Relaxed point defects in Ni3Ga4 (Ia-3d)

Each is one defect in a periodic cell, named by the atoms that it adds and removes. Nearby atoms may have rearranged, and its site needn't be the most stable one. Unless it was free, the lattice is the bulk crystal's, which may come from another functional.

One interstitial H atom (Ga32HNi24), relaxed in r2SCAN with the lattice free:
57
Lattice="-5.6905 -5.6857 5.6562 5.6903 -5.6873 -5.658 5.6908 -5.6855 5.6567" pbc="T T T"
Ni 4.36 -7.116 -4.166
Ga 5.689 -8.539 -2.703
Ni 1.406 -7.18 -1.357
Ni 4.182 -7.008 -1.421
Ga 5.789 -8.443 -0.166
H 4.406 -9.954 -0.146
Ga 2.779 -11.292 -0.001
Ga 2.776 -8.613 -0.001
Ga 2.839 -5.548 -0.016
Ga 2.838 -2.988 -0.018
Ga -0.013 -8.518 0.12
Ni 7.142 -9.863 1.305
Ni 4.272 -7.181 1.297
Ni 1.405 -1.539 1.318
Ni 4.18 -12.723 1.395
Ni 9.883 -10.043 1.404
Ni 4.362 -9.947 1.377
Ni 1.487 -6.999 1.406
Ni 7.054 -7.091 1.5
Ni 1.329 -4.269 1.492
Ga 0.002 -8.53 2.683
Ga 0.142 -11.375 2.812
Ga 2.712 -11.38 2.802
Ga 5.826 -11.361 2.798
Ga 8.403 -11.376 2.808
Ga 2.861 -8.53 2.794
Ga -2.7 -5.68 2.837
Ga -0.134 -5.68 2.842
Ga 2.993 -5.687 2.808
Ga 5.559 -5.684 2.807
Ga -2.842 -2.843 2.828
Ga 5.69 -8.535 2.918
Ni 4.361 -12.787 4.126
Ni -1.33 -9.957 4.137
Ni 1.359 -7.119 4.119
Ni 4.185 -10.041 4.201
Ni -4.197 -7.035 4.209
Ni 1.546 -4.352 4.233
Ni 4.281 -15.55 4.316
Ni 1.439 -9.865 4.303
Ni -1.422 -7.212 4.329
Ga 5.684 -8.541 5.494
Ga 2.878 -14.073 5.649
Ga 2.86 -11.501 5.641
Ga 0.005 -11.352 5.65
Ga 5.681 -11.364 5.64
Ga 2.856 -8.402 5.637
Ga 2.873 -5.828 5.635
Ga 5.681 -5.699 5.639
Ga 0.096 -5.775 5.682
Ga 0.003 -8.552 5.77
Ni 4.272 -9.857 6.989
Ni 1.529 -10.037 7.058
Ga 0.007 -8.531 8.334
Ga 2.854 -14.218 8.472
Ga -2.836 -8.535 8.469
Ni 1.329 -9.95 9.813
